Relaxed structures: Fm-3m SrS(100) on Cmce LaOS(201)

3 cells of SrS(100) on 1 of LaOS(201), with [001] along [010]; the film is strained by −1.6% and −1.9% in the plane and +0.8% along its normal. The learned potential PET-MAD placed the film on the substrate, for up to three pairs of terminations. DFT then relaxed up to 6 Å on each side of the interface, with the rest of the substrate held and the rest of the film rigid, and the same atoms of each slab alone.

The interface (18 La, 18 O, 36 S and 18 Sr atoms), relaxed in r2SCAN+rVV10:
90
Lattice="5.9275 0 0 -2.9637 8.8638 0 0 0 50.4" pbc="T T F"
S 4.667 0.843 6.574
O 1.775 4.88 6.671
La 0.291 3.347 7.072
S 0.141 0.544 8.099
La 2.875 5.381 8.456
O 4.566 3.624 8.694
O 1.632 3.463 8.959
La 3.195 1.593 9.124
S 0.786 7.49 9.336
S -0.757 6.521 10.409
La 0.094 3.405 10.736
O 1.579 1.47 10.966
O 4.525 1.611 11.054
La 2.972 8.54 11.322
S 2.227 5.52 11.538
S 3.703 4.492 12.648
La 2.964 1.43 12.882
O -1.514 8.43 13.198
O 1.45 8.43 13.198
La 0 6.566 13.514
S 0.739 3.503 13.749
S -0.739 2.513 14.851
La 2.964 8.315 15.085
O -1.45 6.451 15.402
O 1.514 6.451 15.402
La 2.964 4.587 15.718
S 2.224 1.524 15.952
S 3.703 0.535 17.054
La 0 6.336 17.289
O 1.45 4.472 17.605
O 4.413 4.472 17.605
La 0 2.608 17.921
S -2.224 8.409 18.155
S 2.224 7.42 19.257
La 2.964 4.357 19.492
O 1.514 2.494 19.808
O 4.478 2.494 19.808
La 2.964 0.629 20.124
S -0.739 6.431 20.358
S 0.736 5.431 21.463
La 0.014 2.38 21.714
O 1.461 0.52 22.009
O 4.396 0.481 22.027
La 2.948 7.5 22.318
S 3.712 4.419 22.601
S 2.178 3.483 23.702
La 2.959 0.451 23.879
O -1.416 7.41 24.08
O 1.528 7.336 24.358
La -0.043 5.466 24.491
S -0.608 2.308 24.783
La 3.213 7.321 26.034
S 0.743 1.327 26.087
O -1.156 5.824 26.345
S 1.962 5.938 28.511
Sr 1.843 2.858 28.566
Sr -0.966 5.73 28.746
S -1.103 8.704 28.694
Sr 4.802 0.061 28.93
S 4.789 2.88 28.897
S 1.863 2.89 31.714
Sr 1.904 5.824 31.727
Sr 4.83 2.911 31.797
S -1.063 5.862 31.787
Sr -1.096 8.805 31.759
S 1.87 8.784 31.805
Sr 1.878 2.891 34.789
S 4.841 2.891 34.789
Sr -1.086 5.845 34.789
S 1.878 5.845 34.789
S -1.086 8.8 34.789
Sr 1.878 8.8 34.789
S 1.878 2.891 37.826
Sr 4.841 2.891 37.826
S -1.086 5.845 37.826
Sr 1.878 5.845 37.826
Sr -1.086 8.8 37.826
S 1.878 8.8 37.826
S 4.846 2.895 40.846
S 1.882 5.849 40.846
S -1.082 8.804 40.846
Sr 1.882 2.893 40.863
Sr -1.082 5.848 40.863
Sr 1.882 8.802 40.863
Sr 4.845 2.892 43.823
Sr 1.882 5.847 43.823
Sr -1.082 8.801 43.823
S 1.882 2.893 43.867
S -1.082 5.848 43.867
S 1.882 8.803 43.867

The strained slab of Fm-3m SrS(100) alone (18 S and 18 Sr atoms), relaxed in r2SCAN+rVV10:
36
Lattice="5.9275 0 0 -2.9637 8.8638 0 0 0 28.8" pbc="T T F"
S 4.84 2.892 6.839
S 1.877 5.848 6.839
S -1.088 8.801 6.839
Sr 1.877 2.893 6.885
Sr -1.087 5.845 6.884
Sr 1.877 8.801 6.884
Sr 4.839 2.892 9.845
Sr 1.875 5.847 9.844
Sr -1.087 8.802 9.844
S 1.875 2.893 9.863
S -1.089 5.848 9.864
S 1.875 8.803 9.862
Sr 1.875 2.893 12.883
S 4.839 2.893 12.883
Sr -1.089 5.848 12.883
S 1.875 5.848 12.883
S -1.089 8.803 12.883
Sr 1.875 8.803 12.883
S 1.875 2.893 15.92
Sr 4.839 2.893 15.92
S -1.089 5.848 15.92
Sr 1.875 5.848 15.92
Sr -1.089 8.803 15.92
S 1.875 8.803 15.92
S 4.843 2.898 18.94
S 1.88 5.852 18.94
S -1.084 8.807 18.94
Sr 1.88 2.896 18.958
Sr -1.084 5.85 18.958
Sr 1.88 8.805 18.958
Sr 4.843 2.895 21.917
Sr 1.879 5.849 21.917
Sr -1.084 8.804 21.917
S 1.88 2.896 21.962
S -1.084 5.851 21.962
S 1.88 8.805 21.962
